Relaxed structures from a DFT study of Ir on Al's site paired with one Al vacancy in Al3Ir (P63/mmc)

They can include metastable forms and reference structures, such as a clean host or a free molecule. Learned potentials proposed many of the starting structures, and made any amorphous part.

A periodic cell (Al106Ir37), relaxed in r2SCAN:
143
Lattice="6.4076 -11.0984 0 -12.8153 0 0 0 0 -15.4911" pbc="T T T"
Al -4.277 -9.917 -14.864
Al -6.403 -6.093 -14.867
Al -2.151 -6.093 -14.867
Al 2.13 -6.143 -14.878
Al -8.543 -2.448 -14.871
Al -0.012 -2.448 -14.871
Al -0.046 -9.865 -14.845
Al 4.307 -9.865 -14.845
Al -4.277 -2.533 -14.846
Al -4.277 -7.39 -13.594
Ir -8.557 -4.915 -13.553
Ir -4.277 -4.924 -13.557
Ir 0.002 -4.915 -13.553
Al 2.13 -3.689 -13.58
Ir -10.685 -1.233 -13.573
Al -6.406 -11.095 -13.507
Al -2.148 -11.095 -13.507
Al 2.13 -11.095 -13.544
Ir -6.41 -8.633 -13.509
Ir -2.144 -8.633 -13.509
Ir 2.13 -8.618 -13.523
Al -8.542 -7.384 -13.547
Al -0.012 -7.384 -13.546
Al -6.415 -3.69 -13.528
Al -2.14 -3.69 -13.528
Ir -6.424 -1.224 -13.521
Ir -2.13 -1.224 -13.521
Al -4.277 -9.813 -12.228
Al -0.021 -9.837 -12.201
Al 4.282 -9.837 -12.201
Al -6.396 -6.18 -12.241
Al -2.158 -6.18 -12.241
Al 2.13 -6.146 -12.236
Al -8.561 -2.474 -12.229
Al -4.277 -2.467 -12.209
Al 0.007 -2.474 -12.229
Al 2.13 -8.603 -10.963
Al -4.277 -4.981 -10.953
Al -8.522 -4.949 -10.994
Al -0.032 -4.949 -10.994
Al -10.685 -1.185 -11.002
Al -6.432 -1.225 -10.967
Al -2.123 -1.225 -10.967
Al -6.368 -8.596 -10.903
Al -2.187 -8.596 -10.903
Al 2.13 -11.09 -9.694
Ir -4.277 -9.916 -9.715
Ir 0.02 -9.869 -9.66
Ir 4.241 -9.869 -9.66
Ir 2.13 -6.171 -9.686
Ir -6.463 -6.126 -9.726
Ir -2.091 -6.126 -9.726
Al 2.13 -3.696 -9.725
Ir -8.543 -2.451 -9.686
Ir -0.012 -2.451 -9.686
Ir -4.277 -2.43 -9.673
Al -2.128 -11.071 -9.605
Al 6.388 -11.071 -9.605
Al -0.015 -7.41 -9.617
Al 4.276 -7.41 -9.617
Al -6.395 -3.684 -9.639
Al -2.16 -3.684 -9.639
Al -4.277 -7.385 -9.393
Al -8.546 -4.92 -8.376
Al -0.009 -4.92 -8.376
Al -10.685 -1.251 -8.386
Al 2.131 -8.664 -8.321
Al -4.277 -4.962 -8.307
Al -6.373 -1.211 -8.325
Al -2.181 -1.211 -8.325
Al -6.335 -8.565 -8.23
Al -2.22 -8.565 -8.23
Al -0.048 -9.835 -7.082
Al 4.309 -9.834 -7.082
Al 2.13 -6.179 -7.122
Al -8.518 -2.438 -7.114
Al -0.037 -2.438 -7.114
Al -4.277 -9.951 -7.027
Al -6.44 -6.113 -7.001
Al -2.114 -6.114 -7.001
Al -4.277 -2.486 -7.047
Ir -4.277 -7.434 -6.835
Ir -8.632 -4.883 -5.86
Ir 0.078 -4.883 -5.86
Al -10.685 -3.674 -5.884
Ir -10.685 -1.289 -5.866
Ir 2.131 -8.639 -5.775
Ir -4.277 -4.765 -5.848
Ir -6.449 -1.227 -5.785
Ir -2.106 -1.227 -5.785
Al -4.277 -0.042 -5.77
Al -6.367 -11.093 -5.694
Al -2.188 -11.093 -5.694
Ir -6.572 -8.678 -5.693
Ir -1.982 -8.678 -5.692
Al -8.561 -7.335 -5.707
Al 0.007 -7.335 -5.707
Al -6.454 -3.723 -5.7
Al -2.101 -3.723 -5.7
Al 0.02 -9.872 -4.478
Al 4.241 -9.872 -4.478
Al -4.277 -8.836 -4.51
Al 2.13 -6.074 -4.477
Al -8.602 -2.485 -4.471
Al 0.047 -2.485 -4.471
Al -5.636 -6.354 -4.353
Al -2.918 -6.354 -4.353
Al -4.277 -2.705 -4.354
Al -10.685 -0.962 -3.357
Al -8.365 -5.047 -3.335
Al -0.189 -5.047 -3.335
Al -6.548 -8.626 -3.179
Al -2.007 -8.626 -3.179
Al 2.13 -8.582 -3.235
Al -6.4 -1.255 -3.243
Al -2.154 -1.254 -3.243
Al -4.277 -7.331 -2.201
Al -10.685 -3.677 -2.103
Al -6.334 -3.74 -2.039
Al -2.22 -3.74 -2.039
Al -2.13 -11.085 -1.897
Al 2.13 -11.067 -1.933
Al 6.39 -11.085 -1.897
Ir -4.277 -9.863 -1.89
Ir 0.018 -9.857 -1.891
Ir 4.243 -9.857 -1.891
Ir -6.508 -6.198 -1.861
Ir -2.046 -6.198 -1.861
Ir 2.13 -6.151 -1.924
Ir -8.511 -2.462 -1.922
Ir -0.043 -2.462 -1.922
Ir -4.277 -2.372 -1.85
Al 0.038 -7.4 -1.85
Al 4.223 -7.4 -1.85
Al -4.277 -4.978 -0.861
Al -8.556 -4.88 -0.67
Al 0.001 -4.88 -0.67
Al -10.685 -1.277 -0.686
Al 2.13 -8.664 -0.58
Al -6.326 -8.564 -0.589
Al -2.228 -8.564 -0.589
Al -6.384 -1.256 -0.607
Al -2.17 -1.256 -0.607

A periodic cell (Al106Ir37), relaxed in r2SCAN:
143
Lattice="6.4076 -11.0984 0 -12.8153 0 0 0 0 -15.4911" pbc="T T T"
Al -4.289 -9.886 -14.874
Al 0.005 -9.881 -14.852
Al 4.272 -9.898 -14.867
Al -6.403 -6.164 -14.879
Al -2.139 -6.188 -14.943
Al 2.119 -6.168 -14.876
Al -8.546 -2.487 -14.863
Al -4.294 -2.473 -14.888
Al 0.014 -2.468 -14.87
Ir -6.419 -8.633 -13.561
Ir -2.138 -8.647 -13.587
Al -4.279 -7.409 -13.567
Al -0.006 -7.405 -13.552
Al 4.264 -7.401 -13.587
Ir -8.551 -4.94 -13.55
Ir -4.29 -4.932 -13.624
Ir 0.011 -4.936 -13.61
Al -2.138 -3.704 -13.611
Al 2.134 -3.708 -13.552
Ir -10.684 -1.249 -13.553
Ir -6.413 -1.244 -13.557
Ir -2.144 -1.24 -13.577
Al -8.552 -0.012 -13.566
Ir 2.129 -8.632 -13.549
Al -6.417 -3.707 -13.546
Al -4.278 -0.003 -13.528
Al -0.004 -0.006 -13.511
Al -2.146 -6.148 -12.391
Al -4.232 -9.863 -12.236
Al -0.052 -9.865 -12.215
Al 4.253 -9.794 -12.223
Al -6.427 -6.186 -12.239
Al 2.14 -6.172 -12.229
Al -8.562 -2.466 -12.225
Al -4.26 -2.489 -12.247
Al -0.004 -2.51 -12.226
Al 2.029 -8.583 -10.958
Al -4.287 -4.977 -11.014
Al 0.003 -5.033 -10.983
Al -8.561 -4.936 -10.976
Al -6.402 -1.25 -10.992
Al -2.131 -1.167 -11.013
Al -6.366 -8.614 -10.941
Al -2.117 -8.531 -10.923
Al -10.698 -1.251 -10.936
Ir -2.169 -6.008 -10.04
Ir -4.265 -9.864 -9.761
Al -2.148 -3.623 -9.826
Al -6.407 -11.074 -9.661
Al -2.135 -11.095 -9.707
Al 2.125 -11.085 -9.669
Ir 0.006 -9.883 -9.679
Ir 4.249 -9.885 -9.704
Ir -6.414 -6.186 -9.7
Ir 2.12 -6.189 -9.674
Ir -8.525 -2.504 -9.691
Ir -4.289 -2.427 -9.702
Ir -0.019 -2.428 -9.692
Al -4.187 -7.371 -9.553
Al 4.284 -7.434 -9.645
Al -6.369 -3.736 -9.647
Al 2.091 -3.69 -9.584
Al -0.218 -7.393 -9.29
Al 2.106 -8.62 -8.356
Al -8.537 -4.959 -8.371
Al -2.129 -1.254 -8.371
Al -6.438 -1.248 -8.373
Al -6.151 -8.736 -8.252
Al -4.029 -5.011 -8.306
Al -0.237 -4.941 -8.303
Al -10.664 -0.922 -8.233
Al -2.428 -8.847 -8.099
Al 4.301 -9.842 -7.154
Ir -2.089 -6.415 -7.25
Al -6.387 -6.172 -7.15
Al -0.033 -9.915 -7.117
Al 2.106 -6.116 -7.146
Al -8.598 -2.497 -7.136
Al -4.305 -2.491 -7.148
Al 0.083 -2.462 -7.141
Al -4.184 -7.494 -6.148
Al -0.049 -7.393 -6.047
Al -2.126 -3.837 -6.036
Al -6.342 -11.082 -5.92
Al -8.605 -0.033 -5.93
Ir 2.131 -8.652 -5.819
Ir -6.476 -8.603 -5.775
Al 4.24 -7.386 -5.816
Ir -8.549 -4.944 -5.82
Ir -4.348 -4.934 -5.759
Al -6.435 -3.719 -5.805
Al 2.159 -3.743 -5.755
Ir -10.685 -1.346 -5.757
Ir -6.413 -1.267 -5.823
Ir -2.117 -1.274 -5.836
Al -4.267 -0.026 -5.801
Ir 0.081 -4.918 -5.735
Ir -2.055 -8.758 -5.608
Al -4.257 -9.846 -4.763
Al -2.152 -6.253 -4.671
Al -0.042 -9.855 -4.486
Al 4.31 -9.88 -4.529
Al -6.33 -6.241 -4.528
Al 2.062 -6.232 -4.512
Al -8.549 -2.451 -4.491
Al -4.213 -2.548 -4.536
Al -0.038 -2.506 -4.523
Al -6.354 -8.688 -3.269
Al 2.142 -8.686 -3.27
Al -8.535 -4.977 -3.292
Al -4.223 -5.002 -3.28
Al -0.065 -4.98 -3.269
Al -6.367 -1.254 -3.285
Al -10.716 -1.19 -3.271
Al -2.135 -1.241 -3.285
Al -2.197 -8.644 -3.212
Al -0.008 -7.43 -1.971
Al 4.274 -7.426 -1.964
Ir -2.143 -6.182 -1.961
Al -6.404 -3.724 -1.969
Al -2.14 -3.717 -1.968
Al 2.13 -3.717 -1.984
Ir -4.27 -2.484 -1.958
Al -8.544 -0.025 -1.974
Ir -4.281 -9.891 -1.931
Ir 0.014 -9.9 -1.9
Ir 4.266 -9.891 -1.943
Al -4.279 -7.424 -1.939
Ir -6.412 -6.187 -1.933
Ir 2.134 -6.194 -1.937
Ir -8.538 -2.494 -1.919
Ir -0.01 -2.482 -1.93
Al -4.268 -0.026 -1.921
Al -0.005 -0.018 -1.931
Al -4.281 -4.939 -0.663
Al 0.005 -4.936 -0.655
Al -2.132 -8.678 -0.625
Al -6.419 -8.642 -0.63
Al 2.132 -8.643 -0.624
Al -8.55 -4.951 -0.64
Al -10.671 -1.255 -0.633
Al -2.132 -1.265 -0.639
Al -6.428 -1.245 -0.635

A periodic cell (Al106Ir37), relaxed in r2SCAN:
143
Lattice="6.4076 -11.0984 0 -12.8153 0 0 0 0 -15.4911" pbc="T T T"
Al -4.226 -9.885 -14.872
Al 0 -9.899 -14.886
Al 4.308 -9.883 -14.893
Al -6.331 -6.121 -14.871
Al 2.12 -6.101 -14.872
Al -8.535 -2.458 -14.887
Al -4.233 -2.532 -14.881
Al 0.023 -2.529 -14.87
Al -2.093 -6.107 -14.813
Al -8.524 -7.391 -13.586
Al -4.238 -7.396 -13.572
Al 0.024 -7.399 -13.576
Ir -4.253 -4.923 -13.562
Al -6.389 -3.693 -13.57
Ir -6.391 -1.232 -13.56
Al -12.791 -0.004 -13.566
Al -4.25 -0.004 -13.57
Ir -6.38 -8.633 -13.539
Ir -2.111 -8.65 -13.501
Ir 2.159 -8.639 -13.521
Ir -8.523 -4.92 -13.532
Ir 0.029 -4.926 -13.533
Al -10.659 -3.693 -13.533
Al -2.109 -3.694 -13.539
Ir -10.653 -1.229 -13.544
Ir -2.113 -1.228 -13.535
Al -8.521 -0.005 -13.523
Al -6.405 -6.16 -12.257
Al -4.261 -2.45 -12.264
Al -4.258 -9.856 -12.225
Al 4.293 -9.857 -12.241
Al 0.022 -9.842 -12.237
Al -2.096 -6.181 -12.227
Al 2.152 -6.173 -12.235
Al -8.516 -2.474 -12.24
Al 0.017 -2.449 -12.231
Al -4.249 -4.929 -11.054
Al -6.395 -8.606 -10.987
Al -2.123 -8.633 -10.962
Al 2.157 -8.628 -10.974
Al -8.548 -4.934 -10.981
Al 0.028 -4.916 -10.985
Al -10.649 -1.238 -10.978
Al -6.39 -1.205 -10.999
Al -2.138 -1.226 -10.99
Al -6.401 -11.081 -9.699
Al 2.149 -11.083 -9.657
Ir 0.014 -9.854 -9.668
Ir 4.283 -9.851 -9.661
Ir -4.266 -9.848 -9.66
Al -8.533 -7.39 -9.662
Al -4.261 -7.385 -9.663
Al 0.017 -7.386 -9.678
Ir -6.408 -6.165 -9.72
Ir -2.12 -6.16 -9.698
Ir 2.154 -6.159 -9.664
Al -6.401 -3.688 -9.724
Al -2.122 -3.687 -9.677
Ir -8.532 -2.452 -9.687
Ir -4.261 -2.439 -9.735
Ir 0.008 -2.446 -9.672
Al -2.128 -11.083 -9.638
Al -10.671 -3.688 -9.621
Al -4.282 -4.903 -8.501
Al -6.392 -1.244 -8.357
Al -2.107 -1.214 -8.35
Al -6.402 -8.628 -8.34
Al -2.107 -8.574 -8.325
Al 2.147 -8.604 -8.335
Al -0.021 -4.955 -8.347
Al -8.501 -4.939 -8.337
Al -10.732 -1.17 -8.333
Al 0.014 -9.868 -7.103
Al 4.285 -9.839 -7.087
Al -4.258 -9.735 -7.069
Al -6.319 -6.208 -7.094
Al -4.223 -2.464 -7.125
Al -0.036 -2.483 -7.052
Al -8.603 -2.425 -7.124
Al -2.233 -6.119 -7.033
Al 2.163 -6.146 -7.047
Ir -4.393 -4.813 -6.15
Ir -0.003 -4.926 -5.872
Al -6.468 -3.638 -5.94
Al -2.14 -11.07 -5.779
Ir 2.162 -8.655 -5.802
Ir -6.376 -8.618 -5.784
Ir -2.12 -8.634 -5.789
Al -0.001 -7.387 -5.82
Ir -8.567 -4.885 -5.803
Al 2.116 -3.676 -5.771
Ir -10.65 -1.212 -5.814
Ir -6.431 -1.187 -5.813
Ir -2.112 -1.227 -5.811
Al -12.789 -0.016 -5.757
Al -4.257 -0.041 -5.757
Al -8.527 -7.344 -5.695
Al -2.203 -3.75 -5.66
Al -4.162 -7.194 -5.394
Al 4.295 -9.873 -4.482
Al -4.266 -9.821 -4.466
Al 0.031 -9.835 -4.483
Al -8.527 -2.471 -4.482
Al -6.279 -5.95 -4.415
Al -4.326 -2.706 -4.416
Al -0.035 -2.728 -4.364
Al 1.863 -6.013 -4.345
Al -1.795 -6.01 -4.208
Ir -4.07 -5.089 -3.363
Al -6.433 -8.568 -3.257
Al -8.586 -4.99 -3.251
Al -10.712 -1.236 -3.264
Al -6.368 -1.205 -3.258
Al -2.139 -1.244 -3.261
Al -2.074 -8.618 -3.227
Al 2.193 -8.588 -3.247
Al -2.094 -3.811 -2.257
Al -4.249 -7.342 -2.157
Al -6.292 -3.765 -2.143
Al 0.063 -7.351 -2.04
Al 2.091 -3.736 -2.03
Al -6.401 -11.052 -1.928
Al 2.169 -11.073 -1.916
Ir -4.25 -9.859 -1.929
Ir 0.035 -9.867 -1.933
Ir 4.286 -9.855 -1.931
Al -8.514 -7.428 -1.866
Ir 2.24 -6.206 -1.867
Ir -8.515 -2.491 -1.946
Ir -4.23 -2.391 -1.87
Ir 0.011 -2.38 -1.886
Al -8.521 -0.005 -1.911
Ir -6.457 -6.216 -1.847
Ir -2.064 -6.287 -1.718
Al -0.021 -4.925 -0.873
Al -4.185 -4.952 -0.783
Al -6.31 -8.59 -0.623
Al -2.121 -8.579 -0.596
Al 2.128 -8.608 -0.602
Al -8.489 -4.908 -0.634
Al -10.684 -1.262 -0.639
Al -6.363 -1.312 -0.646
Al -2.107 -1.326 -0.639

A periodic cell (Al106Ir37), relaxed in r2SCAN:
143
Lattice="6.4076 -11.0984 0 -12.8153 0 0 0 0 -15.4911" pbc="T T T"
Al -4.32 -9.904 -14.889
Al -0.039 -9.901 -14.91
Al 4.27 -9.918 -14.903
Al -2.214 -6.139 -14.888
Al 2.151 -6.119 -14.889
Al -8.569 -2.547 -14.887
Al -4.312 -2.549 -14.898
Al -0.011 -2.477 -14.903
Al -6.452 -6.125 -14.83
Ir -2.166 -8.651 -13.555
Al -4.307 -7.413 -13.589
Al -0.022 -7.409 -13.602
Al 4.246 -7.417 -13.592
Ir -4.293 -4.941 -13.579
Al -6.437 -3.712 -13.556
Al -2.157 -3.711 -13.586
Ir -10.708 -1.248 -13.561
Ir -6.432 -1.246 -13.552
Ir -2.154 -1.249 -13.576
Al -8.569 -0.022 -13.582
Al -4.295 -0.022 -13.588
Ir -6.434 -8.668 -13.518
Ir 2.111 -8.657 -13.538
Ir -8.574 -4.944 -13.549
Ir -0.023 -4.938 -13.548
Al 2.113 -3.711 -13.549
Al -0.024 -0.023 -13.539
Al -0.023 -9.875 -12.258
Al 4.248 -9.86 -12.253
Al -2.14 -6.178 -12.273
Al 2.117 -6.191 -12.251
Al -4.285 -2.468 -12.281
Al -0.029 -2.492 -12.257
Al -4.287 -9.874 -12.242
Al -6.449 -6.199 -12.243
Al -8.562 -2.467 -12.248
Al -4.296 -4.946 -11.07
Al -6.423 -8.651 -10.979
Al -2.15 -8.624 -11.003
Al 2.113 -8.646 -10.99
Al 0.002 -4.952 -10.997
Al -8.573 -4.934 -11.001
Al -10.712 -1.256 -10.995
Al -6.408 -1.243 -11.006
Al -2.156 -1.224 -11.015
Ir -4.284 -2.457 -9.752
Ir -4.279 -9.865 -9.676
Ir -0.013 -9.868 -9.678
Ir 4.256 -9.872 -9.685
Al -4.284 -7.403 -9.68
Al -0.012 -7.407 -9.68
Al 4.253 -7.404 -9.693
Ir -6.426 -6.178 -9.714
Ir -2.137 -6.183 -9.737
Ir 2.116 -6.176 -9.68
Al -6.423 -3.704 -9.694
Al -2.145 -3.706 -9.739
Ir -8.554 -2.463 -9.688
Ir -0.014 -2.469 -9.704
Al -8.553 -0.001 -9.715
Al -4.287 -0.002 -9.674
Al -0.01 -0.002 -9.654
Al 2.126 -3.705 -9.639
Al -4.264 -4.921 -8.518
Al -2.144 -8.645 -8.357
Al 2.123 -8.622 -8.352
Al -8.525 -4.973 -8.363
Al -0.043 -4.957 -8.354
Al -2.154 -1.261 -8.374
Al -6.439 -1.232 -8.367
Al -6.437 -8.592 -8.341
Al -10.63 -1.188 -8.35
Al -0.015 -9.857 -7.103
Al 4.256 -9.886 -7.12
Al -4.287 -9.754 -7.085
Al -2.224 -6.225 -7.111
Al 2.107 -6.165 -7.063
Al -8.509 -2.501 -7.068
Al -4.322 -2.482 -7.142
Al 0.056 -2.443 -7.141
Al -6.314 -6.137 -7.05
Ir -4.153 -4.831 -6.167
Al -2.078 -3.656 -5.955
Ir -8.543 -4.945 -5.888
Al -6.405 -11.088 -5.796
Ir -6.425 -8.652 -5.805
Ir 2.108 -8.674 -5.819
Ir -2.169 -8.636 -5.801
Al 4.27 -7.405 -5.835
Ir 0.021 -4.903 -5.82
Al -10.661 -3.693 -5.789
Ir -10.712 -1.229 -5.831
Ir -6.433 -1.245 -5.827
Ir -2.114 -1.204 -5.829
Al -4.288 -0.059 -5.775
Al -8.571 -0.034 -5.773
Al -0.018 -7.362 -5.711
Al -6.343 -3.767 -5.675
Al -4.38 -7.213 -5.416
Al -0.024 -9.891 -4.499
Al 4.239 -9.853 -4.5
Al -4.279 -9.839 -4.483
Al -0.018 -2.489 -4.499
Al -2.266 -5.97 -4.431
Al 2.41 -6.029 -4.36
Al -8.509 -2.748 -4.379
Al -4.22 -2.722 -4.434
Al -6.746 -6.029 -4.225
Ir -4.472 -5.105 -3.379
Al -2.112 -8.587 -3.274
Al 2.077 -8.606 -3.264
Al 0.041 -5.008 -3.268
Al -10.648 -1.254 -3.281
Al -6.407 -1.262 -3.278
Al -2.177 -1.223 -3.275
Al -6.471 -8.636 -3.243
Al -6.452 -3.829 -2.276
Al -4.295 -7.36 -2.173
Al -2.253 -3.783 -2.161
Al 4.208 -7.369 -2.057
Ir 4.236 -9.885 -1.95
Al -10.636 -3.755 -2.048
Ir -0.03 -2.509 -1.963
Al -2.144 -11.07 -1.944
Al 2.101 -11.091 -1.933
Ir -4.296 -9.876 -1.946
Ir -0.016 -9.872 -1.947
Al -0.031 -7.446 -1.882
Ir -2.088 -6.234 -1.864
Ir 2.031 -6.224 -1.884
Ir -8.557 -2.398 -1.902
Ir -4.316 -2.409 -1.887
Al -0.024 -0.023 -1.927
Ir -6.481 -6.305 -1.735
Al -8.524 -4.942 -0.89
Al -4.361 -4.969 -0.799
Al -0.056 -4.926 -0.65
Al -10.677 -1.281 -0.656
Al -6.439 -1.345 -0.656
Al -2.182 -1.331 -0.663
Al -6.424 -8.597 -0.613
Al -2.235 -8.607 -0.64
Al 2.142 -8.626 -0.619

A periodic cell (Al106Ir37), relaxed in r2SCAN:
143
Lattice="6.4076 -11.0984 0 -12.8153 0 0 0 0 -15.4911" pbc="T T T"
Al -4.201 -9.852 -14.869
Al -0.06 -9.882 -14.87
Al 4.31 -9.886 -14.892
Al -6.328 -6.164 -14.88
Al 2.17 -6.147 -14.885
Al -4.268 -2.553 -14.869
Al -8.541 -2.476 -14.885
Al 0.045 -2.494 -14.87
Al -2.16 -6.23 -14.812
Al -8.525 -7.414 -13.569
Al 0.017 -7.418 -13.574
Ir -4.265 -4.952 -13.561
Ir -8.532 -4.946 -13.558
Al -6.399 -3.717 -13.568
Al -2.117 -3.728 -13.571
Al -12.795 -0.017 -13.564
Al -4.264 -0.019 -13.584
Ir -6.396 -8.652 -13.533
Ir -2.122 -8.659 -13.531
Ir 2.158 -8.647 -13.519
Al -4.258 -7.423 -13.538
Ir 0.033 -4.944 -13.499
Al -10.659 -3.715 -13.521
Ir -10.664 -1.257 -13.543
Ir -6.404 -1.256 -13.53
Ir -2.116 -1.255 -13.537
Al -8.534 -0.02 -13.531
Al -6.411 -6.183 -12.263
Al -4.27 -2.469 -12.255
Al -4.273 -9.886 -12.229
Al 0.019 -9.874 -12.233
Al 4.28 -9.886 -12.24
Al -2.098 -6.191 -12.225
Al 2.132 -6.195 -12.235
Al -8.518 -2.484 -12.239
Al 0.004 -2.481 -12.224
Al -4.259 -4.952 -11.052
Al -2.131 -8.663 -10.983
Al 2.148 -8.65 -10.972
Al -6.411 -8.633 -10.988
Al -8.553 -4.96 -10.997
Al 0.012 -4.942 -10.961
Al -10.655 -1.255 -10.976
Al -2.147 -1.255 -10.985
Al -6.403 -1.228 -10.979
Ir -4.28 -9.882 -9.67
Ir 0.008 -9.883 -9.661
Ir 4.27 -9.881 -9.659
Al -4.271 -7.416 -9.676
Al 0.002 -7.418 -9.675
Al 4.269 -7.417 -9.655
Ir -6.421 -6.187 -9.733
Ir -2.128 -6.181 -9.696
Ir 2.138 -6.182 -9.666
Al -6.409 -3.71 -9.72
Al -2.138 -3.714 -9.661
Ir -8.545 -2.483 -9.685
Ir -4.267 -2.465 -9.718
Ir -0.008 -2.478 -9.658
Al -4.27 -0.012 -9.661
Al -0.006 -0.013 -9.696
Al 2.131 -3.712 -9.637
Al -8.545 -0.012 -9.62
Al -4.297 -4.938 -8.5
Al -8.522 -4.94 -8.355
Al -6.404 -8.665 -8.348
Al 2.122 -8.654 -8.333
Al -2.122 -8.602 -8.345
Al -0.031 -4.983 -8.323
Al -6.376 -1.264 -8.335
Al -10.754 -1.219 -8.331
Al -2.133 -1.239 -8.338
Al 4.261 -9.888 -7.085
Al -4.271 -9.826 -7.05
Al -6.38 -6.206 -7.123
Al 2.15 -6.175 -7.101
Al -4.188 -2.519 -7.092
Al -0.099 -2.54 -7.067
Al -8.603 -2.435 -7.122
Al 0.002 -9.896 -7.045
Al -2.219 -6.105 -7.032
Ir -4.428 -4.888 -6.149
Ir -2.138 -8.631 -5.87
Al -6.484 -3.678 -5.935
Al -2.161 -11.092 -5.77
Ir -6.397 -8.654 -5.809
Ir 2.174 -8.64 -5.8
Al -8.496 -7.389 -5.756
Al -0.006 -7.402 -5.816
Ir -8.59 -4.934 -5.811
Ir 0.015 -4.943 -5.787
Al 2.114 -3.708 -5.778
Ir -10.678 -1.268 -5.813
Ir -2.128 -1.264 -5.783
Ir -6.455 -1.236 -5.801
Al -12.784 -0.013 -5.754
Al -4.258 -7.316 -5.661
Al -4.306 -0.04 -5.693
Al -2.254 -3.891 -5.4
Al 4.294 -9.879 -4.48
Al 2.13 -6.205 -4.481
Al -8.526 -2.477 -4.48
Al -0.03 -2.492 -4.465
Al -4.057 -9.701 -4.361
Al -6.223 -6 -4.415
Al -4.387 -2.683 -4.412
Al -0.267 -9.703 -4.342
Al -2.1 -6.532 -4.208
Ir -4.037 -5.024 -3.359
Al -6.396 -8.623 -3.259
Al -8.543 -4.98 -3.256
Al -10.689 -1.202 -3.263
Al -2.199 -1.24 -3.255
Al 2.13 -8.701 -3.245
Al 0.023 -4.992 -3.225
Al -6.374 -1.165 -3.25
Al -4.15 -7.377 -2.256
Al -2.17 -3.745 -2.156
Al -6.288 -3.765 -2.145
Al -2.121 -11.039 -2.029
Al -0.006 -7.475 -2.038
Ir -4.336 -9.916 -1.884
Ir 0.091 -9.932 -1.866
Ir 4.275 -9.881 -1.929
Al 4.27 -7.438 -1.914
Ir -6.448 -6.239 -1.867
Ir 2.159 -6.193 -1.932
Al -10.659 -3.714 -1.909
Ir -8.503 -2.477 -1.945
Ir 0.011 -2.487 -1.927
Al -4.227 -0.008 -1.864
Al -0.032 -0.027 -1.925
Ir -4.248 -2.396 -1.845
Ir -1.991 -6.165 -1.717
Al -2.15 -8.616 -0.872
Al -4.208 -4.996 -0.78
Al -6.308 -8.609 -0.637
Al 2.115 -8.635 -0.6
Al -0.035 -4.97 -0.595
Al -8.447 -4.929 -0.645
Al -6.397 -1.291 -0.632
Al -2.12 -1.337 -0.621
Al -10.651 -1.213 -0.638
